Relaxed structures from a DFT study of the aqueous equilibrium [Ni(C3H4N2)(H2O)5]²⁺ ⇌ [Ni(C3H4N2)(OH)(H2O)4]⁺ + H⁺; ligand, in any protonation state: imidazole

They can include metastable forms and fragments. Learned potentials proposed many of the starting structures.

A dissolved species (3 C, 14 H, 2 N, 1 Ni and 5 O atoms, charge +2, triplet), relaxed in B3LYP-D4 in a continuum of water:
25
pbc="F F F"
Ni 0.045 0.574 -0.773
C -0.338 -1.434 2.916
C -0.335 -0.307 2.133
N -0.082 -0.672 0.825
C 0.064 -1.991 0.812
N -0.085 -2.482 2.059
H -0.496 -1.581 3.981
H -0.497 0.729 2.419
H 0.274 -2.606 -0.06
O -1.508 1.828 -0.093
O 1.614 -0.499 -1.682
O 1.416 1.812 0.234
O -1.323 -0.587 -1.871
O 0.141 1.851 -2.445
H -0.02 -3.466 2.317
H -2.289 1.345 0.221
H -1.233 2.378 0.659
H 2.28 -0.815 -1.049
H 1.298 -1.299 -2.134
H 1.97 1.352 0.885
H 2.039 2.276 -0.35
H -1.796 -0.089 -2.558
H -2.015 -1.008 -1.335
H 1.023 1.93 -2.844
H -0.146 2.761 -2.265

A dissolved species (3 C, 14 H, 2 N, 1 Ni and 5 O atoms, charge +2, triplet), relaxed in B3LYP-D4 in a continuum of water:
25
pbc="F F F"
Ni -0.543 -0.768 0.206
C 1.613 2.807 -0.42
C 0.679 2.044 0.236
N 0.639 0.79 -0.344
C 1.529 0.791 -1.329
N 2.135 1.994 -1.401
H 1.945 3.832 -0.278
H 0.042 2.308 1.076
H 1.755 -0.041 -1.992
O -2.3 0.367 -0.029
O -1.729 -2.416 0.773
O 1.124 -2.038 0.388
O -0.452 -0.3 2.259
O -0.795 -1.469 -1.767
H 2.859 2.25 -2.07
H -3.015 0.12 0.58
H -2.192 1.326 0.076
H -2.157 -2.317 1.639
H -2.446 -2.622 0.152
H 1.925 -1.6 0.72
H 0.976 -2.791 0.983
H -1.037 0.435 2.503
H 0.432 -0.026 2.555
H -0.983 -0.762 -2.406
H -0.003 -1.913 -2.11

A dissolved species (3 C, 14 H, 2 N, 1 Ni and 5 O atoms, charge +2, triplet), relaxed in B3LYP-D4 in a continuum of water:
25
pbc="F F F"
Ni 0.662 -0.624 0.036
C -2.304 2.3 -0.643
C -1.164 1.614 -0.98
N -0.899 0.677 0.001
C -1.858 0.791 0.912
N -2.722 1.761 0.552
H -2.842 3.105 -1.137
H -0.524 1.731 -1.85
H -1.955 0.2 1.82
O 0.683 -0.891 -2.055
O 0.766 -0.537 2.14
O -0.612 -2.296 0.153
O 2.266 -1.995 0.102
O 2.066 0.941 -0.125
H -3.545 2.043 1.083
H 0.966 -0.098 -2.539
H -0.191 -1.11 -2.417
H 1.372 -1.185 2.534
H 1.069 0.325 2.468
H -0.172 -3.081 0.517
H -1.401 -2.168 0.705
H 2.651 -2.173 -0.772
H 3.012 -1.726 0.661
H 2.905 0.675 -0.536
H 1.771 1.718 -0.628

A dissolved species (3 C, 14 H, 2 N, 1 Ni and 5 O atoms, charge +2, triplet), relaxed in B3LYP-D4 in a continuum of water:
25
pbc="F F F"
Ni 0.393 0.601 0.625
C -1.696 -1.645 -2.284
C -1.558 -0.565 -1.449
N -0.373 -0.689 -0.748
C 0.194 -1.82 -1.148
N -0.579 -2.422 -2.074
H -2.473 -1.924 -2.992
H -2.222 0.285 -1.309
H 1.142 -2.223 -0.797
O 0.113 2.28 -0.615
O 1.198 1.885 2.094
O 0.86 -0.98 1.934
O 2.357 0.454 -0.127
O -1.451 0.965 1.589
H 1.034 -0.679 2.841
H 1.995 2.354 1.799
H 2.735 -0.435 -0.024
H -1.504 0.532 2.457
H -0.418 2.985 -0.21
H -2.246 0.673 1.114
H 0.589 2.578 2.397
H 0.168 -1.657 2.015
H -0.366 -3.303 -2.538
H -0.311 2.103 -1.471
H 2.418 0.646 -1.078

A dissolved species with 12 outer waters (3 C, 38 H, 2 N, 1 Ni and 17 O atoms, charge +2, triplet), relaxed in B3LYP-D4 in a continuum of water:
61
pbc="F F F"
Ni -0.917 -0.436 0.181
C -3.207 -2.207 -2.924
C -2.897 -1.16 -2.091
N -1.925 -1.567 -1.199
C -1.65 -2.833 -1.484
N -2.405 -3.251 -2.52
H -3.912 -2.301 -3.745
H -3.302 -0.153 -2.077
H -0.923 -3.461 -0.974
O -1.33 1.301 -0.934
O 0.066 0.63 1.676
O -0.654 -2.155 1.377
O 0.883 -0.615 -0.899
O -2.654 0.057 1.366
H 0.261 -2.499 1.511
H 0.881 0.205 2.039
H 1.566 -1.295 -0.689
H -2.489 -0.3 2.273
H -1.594 2.055 -0.37
H -3.482 -0.347 1.062
H 0.302 1.563 1.488
H -0.991 -1.937 2.276
H -2.382 -4.183 -2.93
H -0.689 1.637 -1.606
H 1.353 0.249 -0.797
O -2.286 2.859 1.167
H -2.572 1.949 1.401
H -3.097 3.381 1.069
O 0.491 -0.142 4.915
H 0.426 0.79 5.172
H 1.194 -0.167 4.231
O 0.44 2.041 -2.905
H 0.227 2.737 -3.57
H 0.399 1.172 -3.366
O 2.081 1.896 -0.742
H 1.557 2.426 -0.105
H 1.648 2.062 -1.613
O -1.748 -1.105 3.674
H -2.265 -1.605 4.322
H -0.979 -0.718 4.168
O 0.452 3.315 1.096
H 0.798 3.847 1.828
H -0.527 3.373 1.157
O 3.898 0.31 0.617
H 4.792 0.683 0.648
H 3.358 0.938 0.082
O 2.297 -0.5 2.769
H 2.21 -1.456 2.554
H 2.96 -0.157 2.129
O -0.166 3.987 -4.765
H -0.869 4.589 -4.474
H 0.581 4.569 -4.978
O 3.116 -2.119 -0.358
H 3.636 -2.494 -1.084
H 3.584 -1.299 -0.066
O 1.878 -3.06 1.824
H 2.096 -3.934 2.181
H 2.42 -2.934 1.008
O 0.278 -0.637 -3.616
H 0.447 -0.751 -2.652
H -0.663 -0.843 -3.728

A dissolved species (3 C, 13 H, 2 N, 1 Ni and 5 O atoms, charge +1, triplet), relaxed in B3LYP-D4 in a continuum of water:
24
pbc="F F F"
Ni 0.135 0.987 0.386
C -0.587 -3.092 -0.544
C -0.685 -1.987 0.265
N -0.046 -0.924 -0.344
C 0.429 -1.375 -1.498
N 0.12 -2.68 -1.65
H -0.949 -4.111 -0.433
H -1.167 -1.888 1.234
H 0.988 -0.798 -2.232
O 0.247 2.816 1.15
O -1.934 0.947 0.971
O 0.684 0.21 2.319
O 2.21 1.002 -0.184
O -0.336 1.777 -1.56
H 0.883 3.351 0.655
H 2.672 1.752 0.225
H -2.527 0.574 0.299
H 0.733 0.978 2.911
H -0.627 2.698 -1.468
H 0.017 -0.373 2.715
H 0.372 -3.257 -2.451
H -2.242 1.858 1.103
H -1.072 1.321 -1.999
H 2.683 0.215 0.131

A dissolved species (3 C, 11 H, 2 N, 1 Ni and 4 O atoms, charge +1, triplet), relaxed in B3LYP-D4 in a continuum of water:
21
pbc="F F F"
Ni 0.622 1.125 -0.263
C -1.304 -2.453 0.841
C -0.766 -1.226 1.141
N -0.277 -0.658 -0.02
C -0.513 -1.52 -1.003
N -1.131 -2.615 -0.515
H -1.782 -3.208 1.459
H -0.697 -0.72 2.099
H -0.254 -1.385 -2.05
O -1.215 2.195 -0.25
O 2.609 0.438 -0.015
O 1.035 1.521 -2.092
O 0.718 1.583 1.794
H 1.587 1.895 2.094
H 2.996 0.172 -0.865
H -1.979 1.608 -0.375
H 0.273 1.891 -2.559
H 2.688 -0.343 0.556
H 0.089 2.274 2.059
H -1.421 -3.422 -1.065
H -1.279 2.846 -0.968

A dissolved species (3 C, 13 H, 2 N, 1 Ni and 5 O atoms, charge +1, triplet), relaxed in B3LYP-D4 in a continuum of water:
24
pbc="F F F"
Ni 0.562 0.479 0.62
C -2.02 -1.194 -2.287
C -1.447 -0.13 -1.635
N -0.582 -0.607 -0.67
C -0.627 -1.931 -0.734
N -1.486 -2.319 -1.7
H -2.742 -1.249 -3.098
H -1.599 0.935 -1.795
H -0.064 -2.623 -0.112
O 1.165 1.774 -0.967
O 1.918 1.629 1.909
O -0.088 -0.595 2.346
O 2.248 -0.615 0.635
O -1.053 1.819 1.03
H 0.423 -1.415 2.433
H 2.505 0.866 1.67
H 2.666 -0.617 -0.238
H -0.786 2.545 1.617
H 1.906 2.346 -0.708
H -1.398 2.256 0.235
H 1.725 1.527 2.855
H -1.014 -0.882 2.284
H -1.698 -3.284 -1.949
H 1.485 1.284 -1.742

A dissolved species (3 C, 13 H, 2 N, 1 Ni and 5 O atoms, charge +1, triplet), relaxed in B3LYP-D4 in a continuum of water:
24
pbc="F F F"
Ni 0.247 0.912 0.351
C -0.071 -2.857 -1.564
C 0.399 -1.57 -1.477
N -0.074 -0.995 -0.313
C -0.816 -1.914 0.293
N -0.834 -3.05 -0.434
H 0.067 -3.634 -2.311
H 1.039 -1.025 -2.166
H -1.344 -1.792 1.236
O 0.328 2.738 1.179
O -1.596 1.012 1.526
O 1.301 0.177 2.056
O 2.121 1.043 -0.665
O -0.684 1.662 -1.421
H 0.265 3.432 0.508
H 2.115 1.743 -1.337
H -2.393 1.074 0.976
H 1.251 0.802 2.798
H -1.144 2.504 -1.271
H 0.96 -0.662 2.407
H -1.331 -3.903 -0.184
H -1.278 1.942 1.646
H -1.358 1.064 -1.782
H 2.829 1.295 -0.05

A dissolved species (3 C, 11 H, 2 N, 1 Ni and 4 O atoms, charge +1, triplet), relaxed in B3LYP-D4 in a continuum of water:
21
pbc="F F F"
Ni 0.608 -0.335 0.544
C -2.786 0.436 -1.719
C -1.79 0.83 -0.845
N -0.976 -0.262 -0.628
C -1.514 -1.257 -1.376
N -2.605 -0.888 -2.051
H -3.609 1.027 -2.124
H -1.601 1.793 -0.371
H -1.083 -2.259 -1.41
O -0.457 0.404 2.173
O 1.524 1.415 -0.038
O 2.056 -0.848 1.93
O 1.627 -1.6 -0.759
H 2.596 -1.588 -0.698
H 1.734 2.019 0.694
H 0.032 0.967 2.796
H 2.96 -0.957 1.591
H 1.421 -1.469 -1.699
H -1.256 0.904 1.939
H 2.137 -0.268 2.705
H 0.983 1.937 -0.654

A dissolved species with 12 outer waters (3 C, 37 H, 2 N, 1 Ni and 17 O atoms, charge +1, triplet), relaxed in B3LYP-D4 in a continuum of water:
60
pbc="F F F"
Ni 0.682 -0.523 0.122
C -0.129 -3.823 -2.43
C 0.473 -2.627 -2.128
N 0.113 -2.249 -0.85
C -0.686 -3.197 -0.383
N -0.855 -4.164 -1.31
H -0.105 -4.448 -3.318
H 1.129 -2.017 -2.743
H -1.15 -3.218 0.599
O 1.184 1.204 1.102
O -1.163 -0.558 1.232
O 1.676 -1.722 1.607
O 2.548 -0.57 -0.914
O -0.218 0.66 -1.424
H 1.626 1.804 0.485
H 2.522 0.106 -1.629
H -1.953 -0.723 0.644
H 2.287 -1.175 2.128
H -0.779 1.396 -1.076
H 1 -2.032 2.261
H -1.421 -5.002 -1.194
H -1.301 0.332 1.626
H -0.82 0.13 -2.003
H 3.266 -0.262 -0.312
O 4.42 0.487 0.806
H 5.328 0.179 0.945
H 3.982 0.486 1.692
O 3.688 2.8 -0.595
H 3.999 2.041 -0.05
H 3.351 3.449 0.041
O -2.027 -0.759 -2.888
H -1.765 -1.436 -3.529
H -2.716 -0.193 -3.321
O -1.022 2.077 2
H -0.068 1.832 1.698
H -0.956 2.554 2.84
O 2.765 0.674 3.006
H 3.088 1.481 3.435
H 2.113 0.975 2.256
O 0.917 -0.277 4.852
H 1.584 0.071 4.211
H 0.378 0.491 5.095
O -3.244 -1.011 -0.398
H -2.801 -1.108 -1.27
H -3.725 -0.159 -0.49
O -1.861 2.655 -0.456
H -1.618 2.611 0.507
H -1.671 3.561 -0.744
O 2.133 1.615 -2.587
H 1.228 1.439 -2.248
H 2.579 2.145 -1.888
O -4.261 1.527 -0.996
H -5.006 2.009 -0.606
H -3.446 2.04 -0.764
O -0.386 -2.188 3.331
H -0.863 -1.66 2.653
H -0.019 -1.511 3.948
O -4.041 0.89 -3.664
H -4.197 1.214 -2.744
H -3.786 1.676 -4.171
